Relaxed crystal structures

CoRu3As8 (P2/m), relaxed in r2SCAN:
{"group": "P2/m", "cell": {"a": 5.359, "b": 3.013, "c": 12.251, "beta": 90}, "sites": [["Co", "1a", 0, 0, 0], ["Ru", "1c", 0, 0, 0.5], ["Ru", "2n", 0.4972, 0.5, 0.2458], ["As", "2m", 0.1697, 0, 0.3144], ["As", "2m", 0.1705, 0, 0.8226], ["As", "2n", 0.3138, 0.5, 0.0623], ["As", "2n", 0.3296, 0.5, 0.5681]]}

CoPt3As8 (R-3), relaxed in r2SCAN:
{"group": "R-3", "cell": {"a": 8.384, "c": 10.319}, "sites": [["Co", "3a", 0, 0, 0], ["Pt", "9e", 0.5, 0, 0], ["As", "6c", 0, 0, 0.3841], ["As", "18f", 0.2337, 0.9882, 0.8769]]}

Pt4As8H (P1), no spin, relaxed in r2SCAN:
{"group": "P1", "cell": {"a": 6.062, "b": 6.064, "c": 6.17, "alpha": 88.39, "beta": 88.23, "gamma": 90.62}, "sites": [["Pt", "1a", 0, 0, 0], ["Pt", "1a", 0.9875, 0.4817, 0.4713], ["Pt", "1a", 0.4962, -0.0113, 0.4968], ["Pt", "1a", 0.5069, 0.4939, 0.0015], ["As", "1a", 0.3819, 0.3716, 0.3826], ["As", "1a", 0.1346, 0.6274, 0.9429], ["As", "1a", 0.6136, 0.879, 0.115], ["As", "1a", 0.8766, 0.1026, 0.6114], ["As", "1a", 0.6114, 0.6042, 0.6079], ["As", "1a", 0.8751, 0.3679, 0.1087], ["As", "1a", 0.3878, 0.1132, 0.88], ["As", "1a", 0.1115, 0.8775, 0.3813], ["H", "1a", 0.1155, 0.5674, 0.693]]}

Co3NiIr4As24 (R-3), relaxed in r2SCAN:
{"group": "R-3", "cell": {"a": 11.874, "c": 14.52}, "sites": [["Ni", "3a", 0, 0, 0], ["Co", "9e", 0.5, 0, 0], ["Ir", "3b", 0, 0, 0.5], ["Ir", "9d", 0.5, 0, 0.5], ["As", "18f", 0.8373, 0.0196, 0.9162], ["As", "18f", 0.0612, 0.7852, 0.6824], ["As", "18f", 0.93, 0.2122, 0.8137], ["As", "18f", 0.1684, 0.9859, 0.5877]]}

Co3NiAs8 (Cm), relaxed in r2SCAN:
{"group": "Cm", "cell": {"a": 9.932, "b": 6.458, "c": 5.826, "beta": 90.08}, "sites": [["Co", "2a", 0, 0, 0], ["Co", "4b", 0.2437, 0.2728, 0.5009], ["Ni", "2a", 0.4879, 0, 0.0005], ["As", "2a", 0.0994, 0, 0.3684], ["As", "2a", 0.3856, 0, 0.6292], ["As", "2a", 0.5814, 0, 0.3706], ["As", "2a", 0.9077, 0, 0.6363], ["As", "4b", 0.1485, 0.2539, 0.8666], ["As", "4b", 0.3393, 0.2632, 0.1353]]}

CoOs3As8 (C2/m), relaxed in r2SCAN:
{"group": "C2/m", "cell": {"a": 10.736, "b": 6.092, "c": 6.159, "beta": 89.85}, "sites": [["Co", "2a", 0, 0, 0], ["Os", "2b", 0, 0.5, 0], ["Os", "4f", 0.25, 0.25, 0.5], ["As", "4i", 0.0858, 0, 0.3631], ["As", "4i", 0.5851, 0, 0.3647], ["As", "8j", 0.1612, 0.2446, 0.8691]]}

NiCo3As4Te4 (R3), relaxed in r2SCAN:
{"group": "R3", "cell": {"a": 8.502, "c": 10.418}, "sites": [["Ni", "3a", 0, 0, 0.987], ["Co", "9b", 0.1526, 0.3263, 0.3363], ["As", "3a", 0, 0, 0.3736], ["As", "9b", 0.2556, 0.002, 0.8729], ["Te", "3a", 0, 0, 0.6261], ["Te", "9b", 0.7461, 0.9973, 0.1247]]}

NiCo3As4HTe4 (P1), no spin, relaxed in r2SCAN:
{"group": "P1", "cell": {"a": 6.04, "b": 6.176, "c": 6.028, "alpha": 88.44, "beta": 89.95, "gamma": 91.71}, "sites": [["Ni", "1a", 0.982, 0.01, 0.995], ["Co", "1a", 0.5043, 0.4978, 0.0051], ["Co", "1a", 0.5188, 0.0021, 0.4881], ["Co", "1a", 0.0228, 0.4752, 0.5006], ["As", "1a", 0.3849, 0.3636, 0.3696], ["As", "1a", 0.1588, 0.5565, 0.8489], ["As", "1a", 0.6255, 0.865, 0.1297], ["As", "1a", 0.879, 0.1188, 0.6158], ["Te", "1a", 0.6414, 0.6173, 0.6194], ["Te", "1a", 0.8762, 0.3748, 0.1288], ["Te", "1a", 0.3869, 0.1151, 0.8703], ["Te", "1a", 0.1348, 0.8663, 0.3749], ["H", "1a", 0.0506, 0.7908, 0.8858]]}
